Relaxed structures: Pm-3m SrMg(110) on Fm-3m Ni(111)

2 cells of SrMg(110) on 10 of Ni(111), with [001] along [1-21]; the film is strained by +3.8% and +1.7% in the plane and −1.0% along its normal. The learned potential PET-MAD placed the film on the substrate, for up to three pairs of terminations. DFT then relaxed up to 6 Å on each side of the interface, with the rest of the substrate held and the rest of the film rigid, and the same atoms of each slab alone.

The interface (8 Mg, 60 Ni and 8 Sr atoms), relaxed in r2SCAN+rVV10:
76
Lattice="0 4.2486 0 -12.2647 0 0 0 0 34.56" pbc="T T F"
Ni -11.038 0.708 6.666
Ni -8.585 0.708 6.666
Ni -6.132 0.708 6.666
Ni -3.679 0.708 6.666
Ni -1.226 0.708 6.666
Ni -9.812 2.832 6.666
Ni -7.359 2.832 6.666
Ni -4.906 2.832 6.666
Ni -2.453 2.832 6.666
Ni 0 2.832 6.666
Ni -9.812 1.416 8.669
Ni -7.359 1.416 8.669
Ni -4.906 1.416 8.669
Ni -2.453 1.416 8.669
Ni 0 1.416 8.669
Ni -11.038 3.541 8.669
Ni -8.585 3.541 8.669
Ni -6.132 3.541 8.669
Ni -3.679 3.541 8.669
Ni -1.226 3.541 8.669
Ni -9.812 0 10.672
Ni -7.359 0 10.672
Ni -4.906 0 10.672
Ni -2.453 0 10.672
Ni 0 0 10.672
Ni -11.038 2.124 10.672
Ni -8.585 2.124 10.672
Ni -6.132 2.124 10.672
Ni -3.679 2.124 10.672
Ni -1.226 2.124 10.672
Ni -11.039 0.708 12.671
Ni -8.584 0.705 12.675
Ni -6.134 0.705 12.676
Ni -3.679 0.707 12.672
Ni -1.227 0.707 12.672
Ni -9.813 2.834 12.672
Ni -7.359 2.826 12.676
Ni -4.905 2.833 12.671
Ni -2.452 2.831 12.675
Ni -0.001 2.832 12.675
Ni -9.809 1.423 14.658
Ni -7.36 1.399 14.69
Ni -4.909 1.424 14.662
Ni -2.445 1.408 14.671
Ni -0.009 1.411 14.666
Ni -11.042 3.541 14.68
Ni -8.582 3.53 14.673
Ni -6.138 3.526 14.672
Ni -3.676 3.534 14.675
Ni -1.227 3.548 14.679
Ni -9.794 0.013 16.626
Ni -4.921 0.005 16.608
Ni -11.047 2.096 16.622
Ni -3.67 2.093 16.641
Ni -0.005 0.007 16.699
Ni -8.605 2.119 16.689
Ni -6.123 2.107 16.699
Ni -1.222 2.152 16.659
Ni -7.356 4.2 16.686
Ni -2.46 4.243 16.694
Mg -1.334 0.988 18.886
Mg -7.455 1.236 18.876
Sr -10.537 3.239 19.2
Sr -4.401 3.258 19.203
Mg -10.551 1.116 22.102
Mg -4.418 1.122 22.102
Sr -1.349 3.217 22.064
Sr -7.48 3.264 22.06
Mg -7.481 1.118 25.037
Mg -1.349 1.118 25.037
Sr -10.55 3.242 24.974
Sr -4.418 3.242 24.974
Mg -10.553 1.117 27.785
Mg -4.42 1.117 27.785
Sr -7.485 3.244 27.912
Sr -1.352 3.244 27.912

The strained slab of Pm-3m SrMg(110) alone (8 Mg and 8 Sr atoms), relaxed in r2SCAN+rVV10:
16
Lattice="0 4.2486 0 -12.2647 0 0 0 0 22.4" pbc="T T F"
Sr -10.556 3.244 6.808
Sr -4.424 3.244 6.808
Mg -7.492 1.117 6.957
Mg -1.36 1.117 6.957
Mg -10.551 1.118 9.667
Mg -4.419 1.118 9.667
Sr -7.488 3.243 9.766
Sr -1.355 3.243 9.766
Mg -7.487 1.119 12.717
Mg -1.354 1.119 12.717
Sr -10.555 3.244 12.654
Sr -4.423 3.244 12.654
Mg -10.558 1.119 15.465
Mg -4.425 1.119 15.465
Sr -7.49 3.245 15.592
Sr -1.357 3.245 15.592
